Relaxed crystal structures

KCu2Se2 (I4/mmm), relaxed in PBE:
{"group": "I4/mmm", "cell": {"a": 3.976, "c": 13.989}, "sites": [["K", "2a", 0, 0, 0], ["Cu", "4d", 0, 0.5, 0.25], ["Se", "4e", 0, 0, 0.3553]]}

KMo3Se3 (P63/m), relaxed in PBE:
{"group": "P6_3/m", "cell": {"a": 9.31, "c": 4.514}, "sites": [["K", "2c", "1/3", "2/3", 0.25], ["Mo", "6h", 0.0312, 0.1779, 0.25], ["Se", "6h", 0.3535, 0.2911, 0.25]]}

KZrSe2 (R-3m), relaxed in PBE:
{"group": "R-3m", "cell": {"a": 3.904, "c": 23.462}, "sites": [["K", "3a", 0, 0, 0], ["Zr", "3b", 0, 0, 0.5], ["Se", "6c", 0, 0, 0.2346]]}

K2Zr3Se6 (C2/m), no spin, relaxed in PBE:
{"group": "C2/m", "cell": {"a": 6.624, "b": 11.479, "c": 8.34, "beta": 105.38}, "sites": [["K", "4g", 0, 0.1665, 0], ["Zr", "2c", 0, 0, 0.5], ["Zr", "4h", 0, 0.6674, 0.5], ["Se", "4i", 0.2692, 0, 0.2998], ["Se", "8j", 0.265, 0.3347, 0.2993]]}

K2Zr3Se6 (C2/m), relaxed in PBE:
{"group": "C2/m", "cell": {"a": 6.629, "b": 11.479, "c": 8.338, "beta": 105.38}, "sites": [["K", "4g", 0, 0.1664, 0], ["Zr", "2c", 0, 0, 0.5], ["Zr", "4h", 0, 0.6674, 0.5], ["Se", "4i", 0.269, 0, 0.2999], ["Se", "8j", 0.2647, 0.3347, 0.2993]]}

K2Hf3Se6 (C2/m), relaxed in PBE:
{"group": "C2/m", "cell": {"a": 6.59, "b": 11.416, "c": 8.314, "beta": 105.37}, "sites": [["K", "4g", 0, 0.1663, 0], ["Hf", "2c", 0, 0, 0.5], ["Hf", "4h", 0, 0.6677, 0.5], ["Se", "4i", 0.2697, 0, 0.302], ["Se", "8j", 0.2652, 0.3347, 0.3011]]}

KHf2Se4 (P2/m), relaxed in PBE:
{"group": "P2/m", "cell": {"a": 6.503, "b": 3.809, "c": 8.433, "beta": 105.31}, "sites": [["K", "1b", 0, 0.5, 0], ["Hf", "1c", 0, 0, 0.5], ["Hf", "1h", 0.5, 0.5, 0.5], ["Se", "2m", 0.2693, 0, 0.3031], ["Se", "2n", 0.7655, 0.5, 0.3044]]}

KZr2Se4 (P2/m), relaxed in PBE:
{"group": "P2/m", "cell": {"a": 6.543, "b": 3.833, "c": 8.45, "beta": 105.35}, "sites": [["K", "1b", 0, 0.5, 0], ["Zr", "1c", 0, 0, 0.5], ["Zr", "1h", 0.5, 0.5, 0.5], ["Se", "2m", 0.2688, 0, 0.3014], ["Se", "2n", 0.7651, 0.5, 0.303]]}
